Relaxed point defects in Cu2MgSiSe3S (Cm)

Each is one defect in a periodic cell, named by the atoms that it adds and removes. Nearby atoms may have rearranged, and its site needn't be the most stable one. Unless it was free, the lattice is the bulk crystal's, which may come from another functional.

As in place of one Si atom (AsCu12Mg6S6Se18Si5, charge -1), loosely relaxed in r2SCAN:
48
Lattice="3.9057 -7.9372 -5.3565 4.0168 -7.9372 5.3457 -7.9224 -7.9372 0.0108" pbc="T T T"
S 3.714 -7.941 -4.132
S -0.205 -11.953 -4.037
Mg -2.136 -15.879 -2.789
Mg 1.935 -11.952 -2.808
Si 2.018 -7.942 -2.802
Si -1.932 -11.937 -2.734
Se 2.044 -9.787 -1.453
Se 2.064 -6.091 -1.469
Se -1.969 -18.036 -1.364
Se 5.944 -13.726 -1.378
Se -1.962 -10.102 -1.359
Se -5.963 -9.784 -1.412
Se -1.974 -5.772 -1.358
Se -1.961 -13.75 -1.332
Se 1.952 -17.859 -1.167
Se 1.971 -13.936 -1.247
Cu 0.06 -9.812 -0.071
Cu 0.073 -5.986 -0.12
Cu 0.004 -21.929 -0.02
Cu -3.962 -13.763 0.017
Cu 3.97 -13.751 0.029
Cu -3.989 -10.025 -0.031
Cu 3.959 -10.028 -0.02
Cu -4.012 -5.839 -0.03
Cu -0.011 -1.876 -0.016
Cu 3.977 -17.997 0.06
Cu -0.053 -17.77 0.092
Cu -0.009 -13.966 0.068
S 0.165 -7.888 1.032
Se -4.009 -7.934 1.113
Se -3.708 -15.877 1.191
Se 4.171 -15.869 1.219
Se 0.187 -11.854 1.248
Se 0.241 -3.962 1.198
Se 0.234 -19.891 1.258
S -0.156 -15.873 1.296
S -4.134 -11.897 1.268
S 3.763 -11.877 1.285
Mg 5.908 -11.898 2.483
As -1.859 -7.977 2.53
Mg 2.02 -7.929 2.515
Si -1.893 -15.879 2.577
Mg 1.966 -15.876 2.576
Si -5.851 -11.908 2.587
Mg -2.032 -11.862 2.587
Si 2.035 -11.884 2.594
Se -1.954 -14.044 3.924
Se 2.025 -10.067 3.985

As in place of one Si atom (AsCu24Mg12S12Se36Si11, charge +1), relaxed in r2SCAN:
96
Lattice="-11.9392 0 -5.3348 0.1111 -7.9372 10.7021 0.1111 7.9372 10.7021" pbc="T T T"
Mg -10.017 -0.002 -2.809
Se -9.909 -2.14 -1.379
Se -9.908 2.133 -1.378
Cu -7.961 -1.896 0.045
Cu -7.958 1.896 0.045
Se -11.657 0 1.222
Se -3.75 0 1.216
S -8.098 -0.003 1.302
S -0.191 0 1.27
Mg -9.934 -3.952 2.547
Mg -9.939 3.949 2.54
Si -9.825 -0.003 2.605
Mg -5.965 -0.001 2.563
Si -1.902 -0.002 2.587
Se -9.864 -6.11 3.975
Se -5.883 -2.149 3.978
Se -9.845 -1.826 3.991
Se -1.921 -1.821 3.978
Se -9.846 1.823 3.987
Se -1.919 1.821 3.974
Se -5.882 2.145 3.977
Se -9.867 6.106 3.971
Cu -7.89 -5.844 5.333
Cu -7.897 5.817 5.326
Cu -7.867 -2.103 5.365
Cu 0.054 -2.095 5.354
Cu -3.908 -1.863 5.356
Cu -3.906 1.87 5.352
Cu -7.866 2.098 5.359
Cu 0.054 2.097 5.354
Se -11.596 -3.969 6.56
S -8.031 -3.981 6.635
Se -3.688 -3.966 6.559
S -0.122 -3.97 6.625
Se -7.637 -0.001 6.559
S -4.075 0.002 6.63
Se -11.598 3.972 6.56
S -8.032 3.964 6.638
Se -3.691 3.97 6.557
S -0.125 3.97 6.621
Si -9.758 -3.975 7.938
Si -1.84 -3.969 7.932
Mg -5.906 -3.927 7.888
Mg -9.861 -0.004 7.891
Si -5.795 -0.002 7.933
Mg -1.943 0.002 7.885
Mg -5.904 3.925 7.889
Si -9.761 3.964 7.939
Si -1.844 3.965 7.929
Se -1.873 -5.802 9.315
Se -9.785 -2.152 9.326
Se -1.865 -2.146 9.318
Se -5.827 -1.816 9.335
Se -5.826 1.814 9.337
Se -9.788 2.143 9.328
Se -1.868 2.147 9.319
Se -1.875 5.8 9.313
Se -5.85 -6.041 9.44
Se -5.856 6.038 9.438
Cu 0.097 -6.065 10.702
Cu -3.848 -5.823 10.719
Cu -11.766 -2.1 10.714
Cu -3.846 -2.091 10.699
Cu -7.815 -1.86 10.705
Cu 0.108 -1.867 10.701
Cu -7.816 1.864 10.705
Cu 0.107 1.873 10.698
Cu -11.769 2.106 10.716
Cu -3.847 2.098 10.702
Cu -3.852 5.826 10.716
Cu 0.097 6.069 10.701
Se -7.588 -3.951 11.912
Se -11.526 0.002 11.902
Se -3.617 0.003 11.9
Se -7.587 3.951 11.915
S -4.013 -3.956 11.981
S -7.974 -0.001 11.987
S -0.058 0.001 11.973
S -4.011 3.958 11.984
Mg -1.872 -3.984 13.231
Mg -5.836 0 13.223
Mg -1.871 3.986 13.235
Si -5.737 -3.979 13.287
Si -9.695 -0.001 13.285
Si -1.778 -0.001 13.271
Si -5.735 3.973 13.29
Se -5.774 -2.145 14.663
Se -1.789 -1.833 14.656
Se -1.792 1.834 14.661
Se -5.772 2.141 14.665
Cu -3.768 -1.882 16.018
Cu -3.769 1.885 16.026
Se -7.592 -0.012 17.154
S -3.882 -0.002 17.214
As -5.679 -0.003 18.645
Mg -1.786 0 18.579

As in place of one Si atom (AsCu24Mg12S12Se36Si11, atomic moments summing to 0.8 μB), relaxed in r2SCAN:
96
Lattice="-11.9392 0 -5.3348 0.1111 -7.9372 10.7021 0.1111 7.9372 10.7021" pbc="T T T"
Mg -10.02 0.003 -2.795
Se -9.911 -2.142 -1.363
Se -9.911 2.143 -1.359
Cu -7.969 -1.901 0.07
Cu -7.964 1.903 0.07
Se -11.667 0.003 1.231
Se -3.743 0.004 1.218
S -8.114 -0.001 1.304
S -0.195 0.004 1.283
Mg -5.969 0.003 2.544
Mg -9.947 3.961 2.547
Mg -9.944 -3.958 2.557
Si -9.828 -0.001 2.611
Si -1.907 0.002 2.592
Se -9.873 -6.11 3.961
Se -5.886 -2.137 3.981
Se -9.846 -1.825 3.995
Se -1.926 -1.819 3.983
Se -9.847 1.829 3.99
Se -1.924 1.828 3.979
Se -5.886 2.139 3.983
Se -9.877 6.107 3.958
Cu -7.9 -5.84 5.338
Cu -7.907 5.832 5.337
Cu -7.868 -2.103 5.372
Cu 0.05 -2.097 5.359
Cu -3.911 -1.861 5.365
Cu -3.908 1.879 5.362
Cu -7.868 2.105 5.369
Cu 0.05 2.104 5.36
Se -11.585 -3.974 6.559
S -8.028 -3.979 6.641
Se -3.691 -3.962 6.563
S -0.129 -3.97 6.631
Se -7.634 0.002 6.564
S -4.077 0.007 6.638
Se -11.586 3.982 6.558
S -8.026 3.973 6.646
Se -3.694 3.982 6.56
S -0.133 3.975 6.628
Si -9.75 -3.977 7.945
Mg -5.905 -3.961 7.917
Si -1.848 -3.974 7.939
Mg -9.857 -0.002 7.896
Si -5.796 -0.001 7.946
Mg -1.95 0.005 7.898
Si -9.751 3.972 7.945
Mg -5.902 3.958 7.922
Si -1.854 3.977 7.935
Se -1.878 -5.797 9.329
Se -9.779 -2.148 9.33
Se -1.867 -2.144 9.324
Se -5.826 -1.821 9.334
Se -5.826 1.818 9.339
Se -9.781 2.145 9.33
Se -1.871 2.154 9.324
Se -1.881 5.802 9.328
Se -5.852 -6 9.477
Se -5.86 5.997 9.478
Cu 0.099 -6.071 10.701
Cu -3.848 -5.806 10.748
Cu -11.762 -2.099 10.716
Cu -3.85 -2.092 10.705
Cu -7.81 -1.861 10.713
Cu 0.11 -1.874 10.701
Cu -7.812 1.864 10.714
Cu 0.108 1.883 10.696
Cu -11.763 2.106 10.72
Cu -3.85 2.102 10.71
Cu -3.852 5.815 10.744
Cu 0.096 6.081 10.702
Se -7.597 -3.936 11.948
Se -11.518 0.002 11.896
Se -3.617 0.003 11.906
S -4.014 -3.939 12.016
S -7.957 -0.001 11.999
S -0.043 0.003 11.958
Se -7.6 3.938 11.951
S -4.012 3.946 12.016
Mg -1.864 -3.987 13.221
Mg -1.864 3.996 13.225
Si -5.742 -3.963 13.312
Si -9.692 -0.002 13.28
Mg -5.828 0.002 13.26
Si -1.761 0.001 13.26
Si -5.741 3.963 13.31
Se -1.758 -1.839 14.623
Se -1.758 1.845 14.625
Se -5.77 -2.141 14.7
Se -5.767 2.145 14.698
Cu -3.732 -1.876 15.998
Cu -3.732 1.911 15.995
Se -7.687 -0.002 17.163
S -3.746 0.015 17.166
As -5.655 -0.001 18.628
Mg -1.772 0.004 18.58
